Relaxed structures from a DFT study of a recoiling O atom in MgO (Fm-3m); bonded to 6 Mg, 184-atom cell at 0 K, 37° from pointing at a bonded neighbour, on a line that passes 0.7 Å from the O atom 2.9 Å ahead

They can include metastable forms, forms that only their symmetry keeps from distorting, and reference structures, such as a clean host or a free molecule. Many lattices were held, and may come from another functional. Learned potentials proposed many of the starting structures, and made any amorphous part.

A supercell after a recoil (92 Mg and 92 O atoms), relaxed in r2SCAN:
184
Lattice="-10.4877 4.1951 6.2926 2.0975 2.0975 12.5853 0 12.5853 4.1951" pbc="T T T"
O -2.136 2.067 2.15
Mg -0.048 2.064 2.152
O -0.039 4.178 2.155
Mg -0.023 6.254 2.161
O -0.017 10.44 4.245
Mg -0.051 12.549 4.227
O -4.214 2.063 4.262
Mg -2.142 2.087 4.256
O -0.104 2.143 4.265
Mg -4.216 4.165 4.253
O -2.141 4.183 4.257
Mg -0.051 4.185 4.252
O -4.215 6.259 4.253
Mg -2.125 6.262 4.254
O -0.024 6.264 4.259
O -2.117 8.352 4.256
Mg -0.023 8.35 4.256
Mg -0.026 2.065 6.342
O -8.41 4.137 6.295
Mg -6.297 4.157 6.339
Mg -8.414 6.274 6.329
O -6.298 6.25 6.34
Mg -0.027 10.457 6.346
Mg -2.143 12.546 6.325
O -0.106 12.536 6.268
O -2.124 2.06 6.36
O -4.213 4.157 6.355
Mg -2.117 4.161 6.352
O -0.018 4.168 6.36
Mg -4.21 6.257 6.352
O -2.118 6.258 6.356
Mg -0.021 6.258 6.356
Mg -6.308 8.348 6.355
O -4.211 8.349 6.355
Mg -2.117 8.352 6.351
O -0.016 8.354 6.355
Mg -4.213 10.443 6.354
O -2.124 10.441 6.353
O -4.214 12.543 6.353
Mg -8.414 4.117 8.273
O -0.016 2.056 8.444
Mg -4.2 4.152 8.441
O -2.114 4.156 8.448
Mg -0.023 4.158 8.448
O -0.02 6.253 8.45
Mg -8.413 8.374 8.429
Mg -4.209 8.352 8.45
Mg -2.12 10.443 8.449
O -0.003 10.46 8.447
O -2.142 12.549 8.449
Mg -0.133 12.57 8.424
O -6.312 4.145 8.457
Mg -6.308 6.254 8.451
O -4.213 6.251 8.455
Mg -2.116 6.253 8.451
Mg -0.027 8.341 8.451
O -6.296 8.363 8.454
O -2.114 8.351 8.451
O -4.208 10.448 8.453
O -8.404 10.451 8.453
Mg -6.303 10.45 8.453
Mg -8.401 12.537 8.45
O -6.304 12.543 8.458
Mg -4.215 12.546 8.452
Mg -6.3 14.642 8.456
O -8.775 4.636 10.07
O -4.179 4.153 10.549
Mg -2.109 4.154 10.546
O -0.024 4.156 10.538
O -2.112 6.256 10.546
Mg -0.019 6.253 10.546
O -0.017 8.347 10.544
Mg -6.293 8.366 10.548
O -4.205 8.353 10.548
Mg -2.108 8.354 10.549
Mg 0.003 10.448 10.547
Mg -8.408 10.461 10.549
Mg -4.205 10.45 10.549
O -2.106 10.451 10.544
O -8.406 12.542 10.548
O -0.001 12.549 10.534
Mg -8.406 14.619 10.526
Mg -6.178 4.139 10.564
O -6.31 6.249 10.559
Mg -4.197 6.264 10.552
Mg -8.414 6.431 10.586
O -8.407 8.409 10.567
O -6.303 10.453 10.551
Mg -6.302 12.543 10.551
O -4.21 12.544 10.551
Mg -2.119 12.547 10.554
O -6.309 14.642 10.553
Mg -4.213 14.643 10.553
O -2.114 4.156 12.645
Mg -0.03 4.159 12.637
O -8.405 6.251 12.647
O -4.203 6.256 12.646
Mg -2.113 6.256 12.645
O -0.025 6.256 12.64
O -6.308 8.348 12.646
Mg -4.208 8.35 12.646
O -2.113 8.352 12.643
Mg -0.018 8.35 12.646
Mg -6.304 10.447 12.645
O -4.206 10.444 12.643
Mg -2.109 10.445 12.644
O -0.016 10.449 12.648
Mg -8.405 12.533 12.636
O -6.307 12.536 12.644
Mg -4.206 12.539 12.646
O -2.109 12.542 12.642
O -8.406 14.64 12.648
O -4.204 14.639 12.643
Mg -2.113 14.642 12.642
Mg -4.188 4.149 12.671
Mg -6.299 6.239 12.655
Mg -8.407 8.375 12.668
O -8.406 10.454 12.651
Mg -0.025 12.543 12.654
Mg -6.299 14.631 12.661
Mg -2.114 4.159 14.746
O -6.309 6.255 14.749
Mg -4.207 6.254 14.744
O -2.118 6.258 14.741
Mg -0.028 6.263 14.739
Mg -6.304 8.35 14.742
O -4.21 8.349 14.741
O -8.407 8.353 14.744
Mg -2.114 8.352 14.741
O -0.024 8.357 14.742
Mg -8.406 10.444 14.747
O -6.303 10.44 14.741
Mg -4.202 10.44 14.742
O -2.111 10.443 14.742
Mg -0.02 10.446 14.744
O -8.404 12.507 14.745
Mg -6.278 12.518 14.749
O -4.189 12.52 14.742
Mg -2.11 12.535 14.744
O -0.02 12.541 14.742
O -6.237 14.566 14.75
Mg -4.189 14.612 14.746
O -2.113 14.636 14.735
Mg -0.026 14.64 14.735
Mg -8.408 6.263 14.754
Mg -8.389 14.495 14.759
O -8.037 16.344 15.135
O -8.415 6.253 16.832
Mg -6.309 6.252 16.827
O -4.209 6.254 16.837
Mg -8.414 8.354 16.835
O -6.31 8.352 16.834
Mg -4.209 8.352 16.836
O -8.409 10.444 16.84
Mg -6.305 10.447 16.837
O -4.208 10.443 16.84
Mg -2.116 10.447 16.841
O -6.298 12.529 16.845
Mg -4.205 12.536 16.846
O -2.113 12.538 16.842
Mg -0.022 12.542 16.838
O -4.194 14.632 16.848
Mg -2.118 14.637 16.836
O -0.044 14.64 16.815
Mg -8.4 12.521 16.869
O -8.393 14.571 16.913
Mg -6.295 14.63 16.85
O -6.236 16.733 16.916
Mg -8.388 16.725 16.986
O -8.43 8.356 18.912
Mg -8.413 10.444 18.943
O -6.308 10.465 18.919
Mg -6.303 12.544 18.937
O -4.205 12.542 18.943
Mg -4.203 14.636 18.943
O -8.408 12.528 18.956
Mg -8.401 14.614 18.961
O -6.297 14.632 18.955
O -8.403 16.737 18.976
Mg -6.279 16.731 18.962
O -4.19 16.739 18.959
O -8.406 14.638 21.041
Mg -8.409 16.735 21.041
O -6.303 16.732 21.034
